Relaxed structures from a DFT study of interstitial O in a stack of monoclinic HfO2(010) between TiN(001) electrodes with 3.7 more O per nm²

They can include metastable forms and reference structures, such as a clean host or a free molecule. Learned potentials proposed many of the starting structures, and made any amorphous part.

A periodic cell (Hf56N60O121Ti60), relaxed in r2SCAN:
297
Lattice="10.59 0 0 3.6134 10.0883 0 -0.6001 1.0899 30.2853" pbc="T T T"
N 11.151 2.051 0.041
N 2.921 3.75 0.043
N 3.522 7.957 0.047
N 4.681 1.2 0.086
N 7.002 2.889 0.059
N 9.386 4.544 0.076
N 5.3 5.425 0.145
N 11.788 6.201 0.064
N 7.657 7.081 0.08
N 10.01 8.748 0.116
N 5.911 9.656 0.06
N 9.082 2.454 2.026
Ti 8.774 0.344 2.097
N 6.718 0.776 2.099
N 2.613 1.63 2.09
Ti 11.145 2.054 2.098
Ti 7.028 2.89 2.15
N 4.965 3.308 2.106
N 11.454 4.14 2.1
Ti 9.39 4.54 2.146
N 7.333 4.988 2.139
N 3.234 5.838 2.103
N 9.703 6.649 2.109
N 5.598 7.528 2.088
Ti 3.533 7.935 2.148
N 12.067 8.324 2.083
N 7.964 9.188 2.125
Ti 5.913 9.625 2.143
N 3.851 10.027 2.069
Ti 4.676 1.186 2.161
Ti 2.903 3.747 2.152
Ti 5.295 5.42 2.18
Ti 11.758 6.208 2.162
Ti 7.654 7.093 2.174
Ti 10.008 8.764 2.168
Ti 9.097 2.426 4.021
N 8.774 0.314 4.206
Ti 2.608 1.634 4.215
N 11.163 2.026 4.215
Ti 4.967 3.307 4.228
N 2.907 3.734 4.245
Ti 9.694 6.657 4.241
Ti 5.594 7.527 4.206
N 3.534 7.93 4.239
Ti 12.063 8.335 4.189
N 5.911 9.619 4.237
Ti 6.749 0.8 4.287
N 4.674 1.21 4.253
N 7.049 2.881 4.293
Ti 11.423 4.114 4.304
N 9.384 4.533 4.292
Ti 7.341 4.96 4.313
N 5.276 5.418 4.26
Ti 3.218 5.835 4.251
N 11.751 6.231 4.254
N 7.644 7.097 4.251
N 10.014 8.77 4.26
Ti 7.971 9.21 4.276
Ti 3.849 10.034 4.26
O 9.349 1.98 5.97
Ti 5.252 5.446 6.343
Ti 7.618 7.122 6.34
Ti 3.551 7.921 6.34
Ti 5.921 9.598 6.339
N 6.761 0.827 6.417
Ti 4.621 1.226 6.353
N 2.623 1.633 6.41
Ti 0.711 2.011 6.392
Ti 6.88 2.97 6.413
N 4.924 3.341 6.406
Ti 2.933 3.768 6.352
N 11.403 4.141 6.425
Ti 9.362 4.728 6.402
N 7.287 5.045 6.442
N 3.202 5.851 6.414
Ti 11.758 6.294 6.354
N 9.686 6.712 6.428
N 5.584 7.531 6.382
N 12.055 8.3 6.399
Ti 9.988 8.743 6.367
N 7.969 9.218 6.419
N 3.865 10.002 6.399
Ti 12.369 10.214 6.38
N 8.836 2.873 6.891
N 8.759 0.355 8.403
N 2.892 3.774 8.413
N 7.613 7.125 8.396
N 3.529 7.975 8.413
N 5.91 9.638 8.441
Ti 6.757 0.865 8.535
N 4.631 1.23 8.451
N 0.533 2.095 8.471
N 6.923 2.919 8.548
N 5.235 5.462 8.468
N 11.721 6.317 8.468
N 10.003 8.79 8.486
Ti 3.787 10.008 8.546
Ti 2.565 1.582 8.595
Ti 11.508 4.216 8.566
N 9.376 4.649 8.578
Ti 7.233 4.989 8.597
Ti 3.247 5.971 8.583
Ti 9.621 6.644 8.613
Ti 7.977 9.265 8.563
Ti 4.84 3.342 8.683
Ti 5.673 7.551 8.661
Ti 11.957 8.347 8.774
Ti 9.077 2.677 8.858
O 4.744 3.298 10.491
O 7.273 4.547 10.527
O 3.195 6.41 10.482
O 9.231 6.68 10.501
O 5.796 7.625 10.466
O 8.177 9.358 10.53
O 7.033 0.96 10.575
O 2.362 1.496 10.561
O 1.257 4.251 10.557
O 11.703 8.563 10.64
O 3.576 9.845 10.559
O 9.455 2.272 10.687
Hf 6.372 2.749 11.428
Hf 0.793 2.498 11.5
Hf 4.194 8.056 11.491
Hf 9.767 8.378 11.484
Hf 12.422 10.488 11.674
Hf 7.103 10.481 11.901
Hf 2.554 5.267 12.009
Hf 8.069 5.636 12.001
O 5.058 1.51 12.556
O 4.125 6.541 12.812
O 5.638 9.181 12.797
O 10.265 1.439 12.85
O 9.541 6.834 12.88
O 7.654 1.725 13.018
O 1.134 3.948 13.032
O 6.519 4.106 12.987
O 2.968 9.051 12.989
O 10.977 9.286 12.961
O 2.293 1.609 13.134
O 3.75 4.096 13.114
O 9.093 4.297 13.05
O 8.33 9.165 13.069
O 12.151 6.521 13.198
O 6.838 6.619 13.198
Hf 5.234 5.395 14.023
Hf 10.549 5.455 14.05
Hf 9.719 10.535 14.041
Hf 4.409 10.411 14.063
Hf 2.569 3.163 14.532
Hf 7.913 3.23 14.461
Hf 7.058 8.193 14.479
Hf 12.326 8.214 14.467
O 6.233 2.124 15.173
O 5.384 7.118 15.205
O 0.941 2.019 15.273
O 10.714 7.124 15.264
O 3.174 9.556 15.526
O 5.855 9.58 15.534
O 8.503 9.603 15.541
O 1.378 4.549 15.584
O 4.042 4.535 15.581
O 9.341 4.541 15.559
O 6.693 4.567 15.585
O 11.13 9.621 15.554
O 3.6 2.039 15.858
O 8.85 2.067 15.86
O 2.725 7.103 15.868
O 8.026 7.122 15.878
Hf 10.539 3.141 16.627
Hf 5.261 3.162 16.63
Hf 4.405 8.171 16.617
Hf 9.708 8.214 16.625
Hf 7.114 10.459 17.049
Hf 2.648 5.422 17.063
Hf 7.951 5.425 17.068
Hf 12.393 10.473 17.058
O 5.193 1.445 17.76
O 10.461 1.445 17.779
O 4.343 6.487 17.773
O 9.636 6.5 17.774
O 1.215 4.032 18.1
O 6.514 4.037 18.106
O 5.672 9.077 18.075
O 10.969 9.088 18.091
O 3.865 4.024 18.169
O 9.154 4.033 18.172
O 3.019 9.071 18.155
O 8.317 9.076 18.162
O 2.543 1.445 18.486
O 7.833 1.456 18.496
O 6.993 6.493 18.497
O 12.291 6.49 18.501
Hf 5.293 5.414 19.213
Hf 10.585 5.42 19.208
Hf 4.452 10.456 19.197
Hf 9.749 10.469 19.21
Hf 2.59 3.151 19.636
Hf 7.888 3.163 19.649
Hf 7.048 8.203 19.633
Hf 12.343 8.201 19.64
O 0.892 2.076 20.344
O 5.346 7.126 20.342
O 10.637 7.132 20.342
O 6.181 2.089 20.351
O 4.021 4.544 20.677
O 9.32 4.547 20.686
O 3.185 9.585 20.669
O 5.826 9.582 20.732
O 8.474 9.594 20.67
O 11.123 9.59 20.744
O 1.369 4.532 20.752
O 6.667 4.543 20.764
O 3.532 2.086 21.08
O 8.854 2.085 21.062
O 2.702 7.119 21.069
O 7.997 7.13 21.069
Hf 10.535 3.147 21.788
Hf 5.225 3.162 21.796
Hf 4.389 8.19 21.777
Hf 9.689 8.199 21.787
Hf 2.63 5.407 22.224
Hf 7.934 5.445 22.23
Hf 7.079 10.458 22.214
Hf 12.39 10.478 22.22
O -0.121 1.462 22.977
O 5.133 1.484 22.968
O 4.315 6.493 22.963
O 9.615 6.514 22.972
O 1.209 4.002 23.287
O 3.838 4.012 23.298
O 6.489 4.038 23.306
O 9.165 4.06 23.317
O 2.999 9.078 23.286
O 5.646 9.052 23.253
O 8.296 9.082 23.26
O 10.963 9.072 23.265
O 7.798 1.511 23.574
O 1.629 6.499 23.585
O 6.952 6.503 23.631
O 2.493 1.407 23.668
Hf 9.773 10.468 24.319
Hf 5.284 5.421 24.369
Hf 10.602 5.405 24.377
Hf 4.425 10.385 24.377
Hf 2.616 3.088 24.803
Hf 7.929 3.202 24.795
Hf 7.103 8.221 24.819
Hf 12.376 8.173 24.802
O 5.491 7.007 25.637
O 10.774 7.106 25.637
O 6.397 1.958 25.66
O 8.582 9.526 25.724
O 1.055 1.814 25.816
O 3.998 4.456 25.768
O 9.369 4.562 25.849
O 3.25 9.319 25.796
O 11.206 9.696 25.833
O 1.355 4.34 25.881
O 5.817 9.515 25.851
O 9.039 2.075 26.025
O 6.696 4.452 26.041
O 2.786 6.787 25.976
O 8.217 7.068 26.015
O 3.653 2.016 26.277
Hf 9.783 8.362 26.821
Hf 5.226 3.132 26.927
Hf 4.261 7.974 26.85
Hf 10.502 3.145 27.181
Hf 7.987 1.045 27.427
Hf 2.548 5.239 27.375
Hf 8.146 5.568 27.358
Hf 5.92 10.877 27.395
O 9.945 1.238 28.208
O 1.744 2.626 28.23
O 8.71 3.726 28.224
O 11.179 5.064 28.19
O 6.328 1.992 28.253
O 4.161 4.276 28.301
O 6.525 6.031 28.345
O 9.117 7.245 28.347
O 5.039 9.085 28.324
O 11.105 9.338 28.28
O 3.074 6.955 28.353
O 7.527 10.329 28.358
Ti 10.941 5.253 30.075
Ti 3.177 11.095 30.119
Ti 6.143 1.916 30.23
Ti 1.959 2.681 30.232
Ti 6.629 6.093 30.151
Ti 2.688 6.973 30.242
Ti 5.033 8.686 30.237
Ti 11.415 9.37 30.226
Ti 7.472 10.268 30.161
N 8.152 1.415 30.261
Ti 8.506 3.608 30.267
Ti 4.365 4.348 30.262
Ti 9.066 7.643 30.25
